Relaxed structures: Imma Ca3GeO(121) on Pm-3m SrTiO3(110)

1 cell of Ca3GeO(121) on 3 of SrTiO3(110), with [1-11] along [1-11]; the film is strained by +1.8% and +1.4% in the plane and −0.6% along its normal. The learned potential PET-MAD placed the film on the substrate, for up to three pairs of terminations. DFT then relaxed up to 6 Å on each side of the interface, with the rest of the substrate held and the rest of the film rigid, and the same atoms of each slab alone.

The interface (42 Ca, 14 Ge, 77 O, 21 Sr and 21 Ti atoms), relaxed in r2SCAN+rVV10:
175
Lattice="3.902 5.5182 0 -7.804 5.5182 0 0 0 56" pbc="T T F"
O -5.85 4.438 6.715
O -1.948 4.438 6.715
O 1.954 4.438 6.715
O 0.002 2.602 7.621
O -3.9 8.12 7.621
O 0.002 8.12 7.621
Ti -1.95 3.034 7.744
Ti 1.952 3.034 7.744
Ti -1.95 8.552 7.744
Sr 0.002 0.075 7.797
Sr -3.901 5.593 7.797
Sr 0.001 5.593 7.797
O -5.852 6.721 9.034
O -1.95 6.721 9.034
O 1.952 6.721 9.034
O -1.952 3.964 9.294
O 1.951 3.964 9.294
O -1.952 9.482 9.294
O -3.902 5.501 10.529
O 0 5.502 10.529
Ti -5.851 5.583 10.521
Ti -1.949 5.583 10.521
Ti 1.953 5.583 10.521
O -3.902 11.02 10.529
Sr -3.901 2.793 10.568
Sr 0.001 2.793 10.568
Sr -3.901 8.312 10.568
O -1.951 1.38 11.914
O -5.853 4.139 11.914
O -1.951 4.139 11.914
O 1.951 4.139 11.914
O -5.853 6.898 11.914
O -1.951 6.898 11.914
Sr 0 0 13.294
O -3.902 2.759 13.294
Ti -1.951 2.759 13.294
O 0 2.759 13.294
Ti 1.951 2.759 13.294
Sr -3.902 5.518 13.294
Sr 0 5.518 13.294
O -3.902 8.277 13.294
Ti -1.951 8.277 13.294
O -1.951 1.38 14.673
O -5.853 4.139 14.673
O -1.951 4.139 14.673
O 1.951 4.139 14.673
O -5.853 6.898 14.673
O -1.951 6.898 14.673
O 0 0 16.053
Sr -3.902 2.759 16.053
Sr 0 2.759 16.053
Ti -5.853 5.518 16.053
O -3.902 5.518 16.053
Ti -1.951 5.518 16.053
O 0 5.518 16.053
Ti 1.951 5.518 16.053
Sr -3.902 8.277 16.053
O -1.951 1.38 17.433
O -5.853 4.139 17.433
O -1.951 4.139 17.433
O 1.951 4.139 17.433
O -5.853 6.898 17.433
O -1.951 6.898 17.433
Sr 0 0 18.812
O -3.902 2.759 18.812
Ti -1.951 2.759 18.812
O 0 2.759 18.812
Ti 1.951 2.759 18.812
Sr -3.902 5.518 18.812
Sr 0 5.518 18.812
O -3.902 8.277 18.812
Ti -1.951 8.277 18.812
O -5.874 4.184 20.187
O -1.949 4.171 20.197
O 1.963 4.178 20.207
O -1.982 1.421 20.31
O -1.925 6.943 20.311
O -5.846 6.952 20.306
Sr -0.001 2.784 21.461
Sr -3.866 8.26 21.469
Sr -0.02 8.271 21.493
O 0.003 0.061 21.64
Ti -5.844 5.522 21.557
O -3.906 5.511 21.606
Ti -1.948 5.54 21.596
Ti 1.943 5.53 21.562
O -0.003 5.417 21.674
O -2.094 3.941 22.885
O 2.139 3.954 22.912
O -1.956 9.396 22.863
O -5.775 6.615 23.224
O 1.826 6.649 23.219
O -1.946 6.665 23.224
O 0.002 2.545 24.073
Sr -0.012 0.023 24.187
Ti -1.877 2.793 24.238
Ti -5.835 8.286 24.237
Sr -3.886 5.442 24.259
Sr -0.006 5.484 24.374
Ti -1.959 8.417 24.415
O -3.922 7.975 24.729
O -0.029 8.125 24.734
O -6.045 4.335 25.465
O -1.698 3.988 25.632
O 1.674 3.823 25.687
Ca -4.165 9.076 26.905
Ca -3.244 3.025 27.032
Ca 0.068 3.575 27.407
Ge 2.266 6.234 28.183
O -5.268 7.599 28.343
O -1.77 4.649 28.456
Ca -3.498 6.154 28.634
Ge -1.753 8.771 28.688
Ca -6.693 6.237 29.493
Ca -0.429 6.104 29.686
Ca -2.264 3.336 30.136
Ca -4.744 8.927 30.073
Ca -1.524 9.043 31.535
O -3.553 10.349 31.648
Ge 0.386 3.455 31.712
Ge -3.551 6.182 31.734
O 0.404 7.525 31.668
Ca 2.292 6.098 31.765
Ca -0.816 6.182 33.102
Ca -6.371 6.331 33.099
Ca -2.607 3.299 33.394
Ca -4.261 8.973 33.392
Ca 0.479 3.559 34.791
O -1.555 4.816 34.896
Ge 2.342 6.195 34.893
O -5.458 7.575 34.896
Ge -1.548 8.952 34.894
Ca -3.59 6.071 35.004
Ca -6.655 6.183 36.404
Ca -0.504 6.331 36.401
Ca -2.296 3.455 36.693
Ca -4.544 8.818 36.696
Ca -1.458 9.078 38.092
Ge 0.417 3.434 38.196
Ge -3.496 6.196 38.194
O 0.41 7.576 38.198
O -3.492 10.335 38.198
Ca 2.278 6.072 38.306
Ca -0.788 6.184 39.705
Ca -6.343 6.332 39.703
Ca -2.578 3.3 39.998
Ca -4.233 8.974 39.995
Ca 0.508 3.561 41.394
O -1.527 4.818 41.5
Ge 2.371 6.197 41.496
O -5.429 7.576 41.499
Ge -1.52 8.953 41.498
Ca -3.561 6.073 41.608
Ca -6.626 6.184 43.007
Ca -0.475 6.333 43.004
Ca -2.268 3.457 43.297
Ca -4.515 8.819 43.299
Ca -1.432 9.069 44.719
Ge 0.441 3.436 44.782
Ge -3.478 6.195 44.786
O 0.46 7.586 44.763
O -3.488 10.311 44.763
Ca 2.302 6.067 44.862
Ca -0.737 6.161 46.184
Ca -6.348 6.338 46.18
Ca -2.498 3.291 46.712
Ca -4.268 8.976 46.713
Ge -1.466 8.953 47.946
Ca 0.511 3.495 48.025
Ge 2.4 6.154 47.964
O -1.334 5.051 48.086
Ca -3.506 6.09 48.089
O -5.573 7.303 48.092
Ca -6.732 5.71 49.287
Ca -0.188 6.661 49.281

The strained slab of Imma Ca3GeO(121) alone (42 Ca, 14 Ge and 14 O atoms), relaxed in r2SCAN+rVV10:
70
Lattice="3.902 5.5182 0 -7.804 5.5182 0 0 0 35.84" pbc="T T F"
Ca -2.904 2.936 6.831
Ca -4.164 9.419 6.83
Ca 0.389 3.481 8.019
O -1.762 4.559 8.028
O -5.328 7.812 8.025
Ca -3.583 6.139 8.064
Ge 2.289 6.17 8.175
Ge -1.587 8.965 8.16
Ca -6.592 6.146 9.403
Ca -0.582 6.288 9.404
Ca -2.404 3.489 9.918
Ca -4.582 8.808 9.919
Ge 0.366 3.424 11.316
Ge -3.549 6.179 11.318
O 0.34 7.542 11.345
Ca -1.519 9.037 11.263
O -3.514 10.335 11.346
Ca 2.25 6.088 11.397
Ca -0.835 6.162 12.822
Ca -6.39 6.31 12.819
Ca -2.626 3.278 13.114
Ca -4.28 8.952 13.112
Ca 0.461 3.539 14.511
O -1.574 4.796 14.616
Ge 2.324 6.175 14.613
O -5.476 7.555 14.616
Ge -1.567 8.931 14.614
Ca -3.608 6.051 14.724
Ca -6.674 6.163 16.123
Ca -0.523 6.311 16.121
Ca -2.315 3.435 16.413
Ca -4.562 8.797 16.416
Ca -1.476 9.058 17.812
Ge 0.398 3.414 17.916
Ge -3.515 6.176 17.914
O 0.391 7.555 17.918
O -3.511 10.315 17.918
Ca 2.259 6.052 18.026
Ca -0.806 6.163 19.425
Ca -6.361 6.312 19.422
Ca -2.597 3.28 19.718
Ca -4.252 8.954 19.715
Ca 0.489 3.54 21.114
O -1.545 4.798 21.22
Ge 2.352 6.176 21.216
O -5.448 7.556 21.219
Ge -1.539 8.933 21.218
Ca -3.58 6.053 21.328
Ca -6.645 6.164 22.727
Ca -0.494 6.312 22.724
Ca -2.286 3.436 23.017
Ca -4.534 8.799 23.019
Ca -1.451 9.049 24.439
Ge 0.422 3.416 24.502
Ge -3.497 6.175 24.506
O 0.441 7.566 24.483
O -3.506 10.291 24.483
Ca 2.283 6.046 24.582
Ca -0.756 6.141 25.904
Ca -6.367 6.317 25.9
Ca -2.517 3.271 26.432
Ca -4.287 8.956 26.433
Ca 0.492 3.475 27.745
Ge 2.382 6.134 27.684
Ge -1.484 8.933 27.666
O -1.352 5.031 27.806
Ca -3.525 6.069 27.809
O -5.592 7.283 27.812
Ca -6.751 5.689 29.007
Ca -0.207 6.641 29.001

The interface (42 Ca, 14 Ge, 77 O, 21 Sr and 21 Ti atoms), relaxed in r2SCAN+rVV10:
175
Lattice="3.902 5.5182 0 -7.804 5.5182 0 0 0 56" pbc="T T F"
O -5.85 4.438 6.653
O -1.948 4.438 6.653
O 1.954 4.438 6.653
O 0.002 2.602 7.559
O -3.9 8.12 7.559
O 0.002 8.12 7.559
Sr 0.002 0.075 7.735
Ti -1.95 3.034 7.682
Ti 1.952 3.034 7.682
Sr -3.901 5.593 7.735
Sr 0.001 5.593 7.735
Ti -1.95 8.552 7.682
O -5.852 6.721 8.972
O -1.95 6.721 8.972
O 1.952 6.721 8.972
O -1.952 3.964 9.232
O 1.951 3.964 9.232
O -1.952 9.482 9.232
Sr -3.901 2.793 10.505
Sr 0.001 2.793 10.505
O -3.902 5.501 10.467
O 0 5.502 10.467
Ti -5.851 5.583 10.459
Ti -1.949 5.583 10.459
Ti 1.953 5.583 10.459
Sr -3.901 8.312 10.505
O -3.902 11.02 10.467
O -1.951 1.38 11.852
O -5.853 4.139 11.852
O -1.951 4.139 11.852
O 1.951 4.139 11.852
O -5.853 6.898 11.852
O -1.951 6.898 11.852
Sr 0 0 13.232
O -3.902 2.759 13.232
Ti -1.951 2.759 13.232
O 0 2.759 13.232
Ti 1.951 2.759 13.232
Sr -3.902 5.518 13.232
Sr 0 5.518 13.232
O -3.902 8.277 13.232
Ti -1.951 8.277 13.232
O -1.951 1.38 14.611
O -5.853 4.139 14.611
O -1.951 4.139 14.611
O 1.951 4.139 14.611
O -5.853 6.898 14.611
O -1.951 6.898 14.611
O 0 0 15.991
Sr -3.902 2.759 15.991
Sr 0 2.759 15.991
Ti -5.853 5.518 15.991
O -3.902 5.518 15.991
Ti -1.951 5.518 15.991
O 0 5.518 15.991
Ti 1.951 5.518 15.991
Sr -3.902 8.277 15.991
O -1.951 1.38 17.37
O -5.853 4.139 17.37
O -1.951 4.139 17.37
O 1.951 4.139 17.37
O -5.853 6.898 17.37
O -1.951 6.898 17.37
Sr 0 0 18.75
O -3.902 2.759 18.75
Ti -1.951 2.759 18.75
O 0 2.759 18.75
Ti 1.951 2.759 18.75
Sr -3.902 5.518 18.75
Sr 0 5.518 18.75
O -3.902 8.277 18.75
Ti -1.951 8.277 18.75
O -5.843 4.178 20.146
O -1.974 4.184 20.124
O 1.951 4.17 20.137
O -1.927 1.425 20.25
O -1.946 6.953 20.244
O -5.887 6.939 20.25
Sr -3.871 2.74 21.405
Sr -0.023 2.753 21.427
Sr -3.905 8.299 21.401
Ti -5.864 5.528 21.499
Ti -1.945 5.521 21.495
O -0.008 5.509 21.544
Ti 1.949 5.537 21.531
O -3.903 5.579 21.579
O -3.909 10.936 21.614
O -1.961 3.875 22.798
O 1.806 3.94 22.828
O -1.773 9.47 22.853
O -5.981 6.646 23.163
O -1.881 6.618 23.163
O 1.945 6.665 23.163
O -3.908 8.062 24.029
Sr -3.916 5.54 24.12
Sr 0.006 5.442 24.199
Ti -5.788 8.306 24.178
Ti -1.939 8.289 24.184
Ti -1.968 2.891 24.345
Sr -3.918 10.991 24.296
O -0.04 2.588 24.668
O -0.027 7.975 24.67
O -2.144 4.326 25.4
O 2.176 3.98 25.582
O -2.23 9.353 25.628
Ca -4.147 3.568 26.837
Ca 0.594 2.997 26.942
Ca -3.885 9.116 27.345
Ge -5.536 6.25 28.184
O -1.351 7.625 28.305
O 2.138 4.672 28.426
Ca 0.437 6.208 28.606
Ge -1.738 3.273 28.673
Ca -2.719 6.281 29.557
Ca -0.447 0.501 29.807
Ca -4.811 3.567 29.926
Ca 1.511 3.293 29.99
Ca -1.669 3.36 31.537
O -3.612 4.796 31.647
O 0.4 2.033 31.67
Ge 0.34 6.198 31.722
Ge -3.568 8.95 31.697
Ca -5.406 6.271 31.78
Ca -4.627 3.314 33.101
Ca 1.266 3.645 33.103
Ca -0.514 0.776 33.396
Ca -2.513 5.963 33.393
Ca -3.633 8.816 34.792
Ge -1.589 3.412 34.896
O 2.308 4.797 34.898
Ge -5.497 6.181 34.894
O -1.594 7.557 34.898
Ca 0.446 6.296 35.006
Ca 1.23 3.301 36.402
Ca -4.582 3.631 36.405
Ca -0.558 0.431 36.695
Ca -2.461 6.281 36.698
Ca -1.678 3.284 38.094
O 0.361 2.025 38.199
O -3.541 4.783 38.2
Ge 0.36 6.167 38.196
Ge -3.536 8.917 38.198
Ca -5.403 6.283 38.308
Ca -4.619 3.287 39.704
Ca 1.274 3.618 39.707
Ca -0.506 0.749 39.999
Ca -2.505 5.935 39.997
Ca -3.625 8.789 41.396
Ge -1.581 3.385 41.499
O 2.316 4.769 41.501
Ge -5.489 6.154 41.498
O -1.586 7.529 41.501
Ca 0.454 6.269 41.609
Ca 1.238 3.273 43.006
Ca -4.574 3.604 43.009
Ca -0.55 0.403 43.299
Ca -2.453 6.253 43.301
Ca -1.674 3.256 44.712
O 0.374 1.99 44.767
O -3.531 4.774 44.764
Ge 0.398 6.114 44.811
Ge -3.497 8.882 44.806
Ca -5.39 6.278 44.853
Ca -0.581 0.545 46.341
Ca -2.387 6.072 46.341
Ca 1.215 3.425 46.59
Ca -4.555 3.453 46.583
Ge -1.612 3.357 47.94
Ge -5.48 6.16 47.956
Ca -3.601 8.816 48.119
O 2.515 5.045 48.18
Ca 0.427 6.245 48.179
O -1.77 7.233 48.174
Ca -2.93 5.59 49.347
Ca -0.203 1.142 49.357

The strained slab of Imma Ca3GeO(121) alone (42 Ca, 14 Ge and 14 O atoms), relaxed in r2SCAN+rVV10:
70
Lattice="3.902 5.5182 0 -7.804 5.5182 0 0 0 35.84" pbc="T T F"
Ca 0.882 2.893 6.761
Ca -4.195 3.96 6.762
O 2.072 4.518 7.945
O -1.455 7.833 7.944
Ca -3.633 8.862 7.927
Ca 0.357 6.233 7.993
Ge -1.653 3.397 8.164
Ge -5.527 6.195 8.175
Ca -0.572 0.61 9.526
Ca -2.591 6.135 9.537
Ca -4.704 3.451 9.761
Ca 1.292 3.474 9.766
O 0.305 2.043 11.348
Ca -1.719 3.299 11.262
O -3.592 4.783 11.349
Ge 0.28 6.186 11.291
Ge -3.614 8.952 11.287
Ca -5.469 6.274 11.41
Ca 1.222 3.631 12.823
Ca -0.77 8.818 12.82
Ca -0.559 0.762 13.116
Ca -2.558 5.949 13.113
Ca -3.678 8.802 14.512
Ge -1.634 3.398 14.616
O 2.263 4.782 14.618
Ge -5.542 6.167 14.614
O -1.639 7.542 14.617
Ca 0.401 6.282 14.726
Ca 1.185 3.286 16.122
Ca -4.627 3.617 16.125
Ca 3.299 5.935 16.415
Ca -2.506 6.266 16.417
Ca -1.723 3.27 17.814
O 0.316 2.01 17.919
O -3.586 4.769 17.919
Ge 0.315 6.153 17.916
Ge -3.581 8.902 17.917
Ca -5.447 6.269 18.027
Ca 1.23 3.603 19.427
Ca -0.762 8.791 19.424
Ca -0.551 0.734 19.719
Ca -2.55 5.921 19.717
Ca -3.67 8.774 21.116
Ge -1.626 3.37 21.219
O 2.271 4.755 21.221
Ge -5.534 6.139 21.218
O -1.631 7.515 21.221
Ca 0.41 6.255 21.329
Ca 1.193 3.259 22.726
Ca -4.619 3.589 22.729
Ca 3.307 5.907 23.018
Ca -2.498 6.239 23.021
Ca -1.719 3.241 24.432
O 0.329 1.976 24.486
O -3.576 4.76 24.484
Ge 0.353 6.099 24.531
Ge -3.542 8.868 24.526
Ca -5.435 6.263 24.573
Ca -0.626 0.53 26.061
Ca -2.432 6.057 26.061
Ca -4.6 3.439 26.303
Ca 1.17 3.411 26.31
Ge -1.657 3.343 27.66
Ge -5.525 6.145 27.676
Ca -3.646 8.802 27.839
O 2.47 5.031 27.9
Ca 0.382 6.231 27.899
O -1.814 7.219 27.893
Ca -0.248 1.128 29.077
Ca -2.975 5.576 29.066
